Relaxed structures from a DFT study of these cases:
- a 2-atom In cluster on bare ZrN(100)
- a single In adatom on bare ZrN(100)
- a 3-atom In cluster on bare ZrN(100)
- a 4-atom In cluster on bare ZrN(100)
- a 5-atom In cluster on bare ZrN(100)
- a 6-atom In cluster on bare ZrN(100)

They can include metastable forms and reference structures, such as a clean host or a free molecule. Learned potentials proposed many of the starting structures, and made any amorphous part.

A slab (In6N52Zr52), relaxed in PBEsol with the first 52 atoms held:
110
Lattice="11.6696 0 0 0 11.6696 0 0 0 25.4" pbc="T T F"
N 0 0 2
Zr 2.244 0.449 2
N 4.488 0.898 2
Zr 6.732 1.346 2
N 8.977 1.795 2
Zr 11.221 2.244 2
N 1.795 2.693 2
Zr 4.04 3.142 2
N 6.284 3.591 2
Zr 8.528 4.04 2
N 10.772 4.488 2
Zr 1.346 4.937 2
N 3.591 5.386 2
Zr 5.835 5.835 2
N 8.079 6.284 2
Zr 10.323 6.732 2
N 0.898 7.181 2
Zr 3.142 7.63 2
N 5.386 8.079 2
Zr 7.63 8.528 2
N 9.874 8.977 2
Zr 0.449 9.425 2
N 2.693 9.874 2
Zr 4.937 10.323 2
N 7.181 10.772 2
Zr 9.425 11.221 2
Zr 0 0 4.289
N 2.244 0.449 4.289
Zr 4.488 0.898 4.289
N 6.732 1.346 4.289
Zr 8.977 1.795 4.289
N 11.221 2.244 4.289
Zr 1.795 2.693 4.289
N 4.04 3.142 4.289
Zr 6.284 3.591 4.289
N 8.528 4.04 4.289
Zr 10.772 4.488 4.289
N 1.346 4.937 4.289
Zr 3.591 5.386 4.289
N 5.835 5.835 4.289
Zr 8.079 6.284 4.289
N 10.323 6.732 4.289
Zr 0.898 7.181 4.289
N 3.142 7.63 4.289
Zr 5.386 8.079 4.289
N 7.63 8.528 4.289
Zr 9.874 8.977 4.289
N 0.449 9.425 4.289
Zr 2.693 9.874 4.289
N 4.937 10.323 4.289
Zr 7.181 10.772 4.289
N 9.425 11.221 4.289
Zr 6.73 1.357 6.541
Zr 4.03 3.143 6.546
Zr 4.93 10.317 6.549
Zr 9.435 11.216 6.544
Zr 2.235 0.447 6.559
N 4.485 0.898 6.582
N 8.976 1.798 6.585
Zr 11.225 2.24 6.553
N 1.793 2.693 6.616
N 6.282 3.597 6.611
Zr 8.528 4.054 6.55
N 10.771 4.491 6.614
Zr 1.348 4.934 6.559
N 3.595 5.386 6.606
Zr 5.842 5.838 6.582
N 8.081 6.286 6.618
Zr 10.318 6.737 6.564
N 0.899 7.18 6.614
Zr 3.145 7.626 6.56
N 5.386 8.076 6.61
Zr 7.632 8.52 6.553
N 9.876 8.976 6.609
Zr 0.454 9.424 6.568
N 2.692 9.869 6.622
N 7.182 10.775 6.58
N 0.001 11.663 6.617
Zr 4.486 0.905 8.731
Zr 8.972 1.786 8.731
Zr 7.171 10.791 8.725
Zr 11.656 0.019 8.813
Zr 1.792 2.662 8.809
N 4.043 3.11 8.822
Zr 6.294 3.567 8.793
N 8.531 4.014 8.829
Zr 10.749 4.449 8.801
N 1.339 4.955 8.769
Zr 3.606 5.314 8.808
N 5.828 5.842 8.769
N 10.359 6.738 8.764
N 3.135 7.625 8.769
Zr 5.423 8.113 8.813
N 7.624 8.569 8.837
Zr 9.818 9.012 8.799
N 0.474 9.398 8.767
Zr 2.72 9.91 8.811
N 9.391 11.236 8.835
N 2.254 0.459 8.872
N 6.731 1.353 8.876
N 11.195 2.219 8.862
Zr 8.083 6.293 8.857
Zr 0.903 7.181 8.854
N 4.949 10.351 8.856
In 5.902 5.76 11.13
In 1.366 4.782 11.199
In 10.182 6.747 11.166
In 3.369 7.522 11.169
In 0.241 9.593 11.168
In 0.997 7.287 12.858
